Relaxed surfaces of InNb3O6 (P-62m)

Miller indices refer to the conventional cell with roughly a = 5.1 Å, c = 6.7 Å. A slab's termination, or an adsorbate's site, needn't be the most stable one. Unless it was free, the lattice is the bulk crystal's, which may come from another functional.

A (0001) slab (4 In, 12 Nb and 24 O atoms), relaxed in r2SCAN:
40
Lattice="5.1284 0 0 0 8.8826 0 0 0 28.6149" pbc="T T F"
In 0.003 0 7.757
O 3.517 0 9.619
O 0.807 1.375 9.615
O 3.381 3.001 9.643
O 0.928 4.441 9.641
O 3.381 5.881 9.643
O 0.807 7.508 9.615
Nb 4.219 1.578 10.848
Nb 1.662 2.878 10.81
Nb 4.376 4.441 10.792
Nb 1.662 6.004 10.81
Nb 4.219 7.304 10.848
Nb 1.817 0 10.863
O 3.491 0 12.034
O 0.821 1.427 12.023
O 3.374 3.043 12.038
O 0.941 4.441 12.029
O 3.374 5.84 12.038
O 0.821 7.456 12.023
In 2.554 4.441 14.118
In 5.118 0 14.497
O 3.505 0 16.586
O 0.81 1.398 16.577
O 3.385 3.015 16.591
O 0.927 4.441 16.581
O 3.385 5.868 16.591
O 0.81 7.484 16.577
Nb 1.811 0 17.823
Nb 4.226 1.563 17.804
Nb 1.655 2.863 17.767
Nb 4.381 4.441 17.751
Nb 1.655 6.019 17.767
Nb 4.226 7.32 17.804
O 3.492 0 18.974
O 0.816 1.44 18.972
O 3.371 3.067 18.999
O 0.953 4.441 18.996
O 3.371 5.816 18.999
O 0.816 7.443 18.972
In 2.567 4.441 20.858

A (0001) slab (2 In, 6 Nb and 12 O atoms), relaxed in r2SCAN with the first 7 atoms held:
20
Lattice="5.1284 0 0 -2.5642 4.4413 0 0 0 26.3581" pbc="T T F"
In 0 0 12.051
O 3.495 0 14.307
O 0.816 1.414 14.307
O -1.748 3.027 14.307
Nb 1.811 0 15.509
Nb -0.906 1.569 15.509
Nb 1.658 2.873 15.509
O 3.488 0 7.525
O 0.82 1.421 7.525
O -1.744 3.021 7.525
Nb 1.801 0 8.674
Nb -0.9 1.56 8.674
Nb 1.664 2.882 8.674
O 3.486 0 9.902
O 0.821 1.422 9.902
O -1.743 3.019 9.902
O 3.506 0 16.759
O 0.811 1.405 16.759
O -1.753 3.037 16.759
In 0 0 18.548
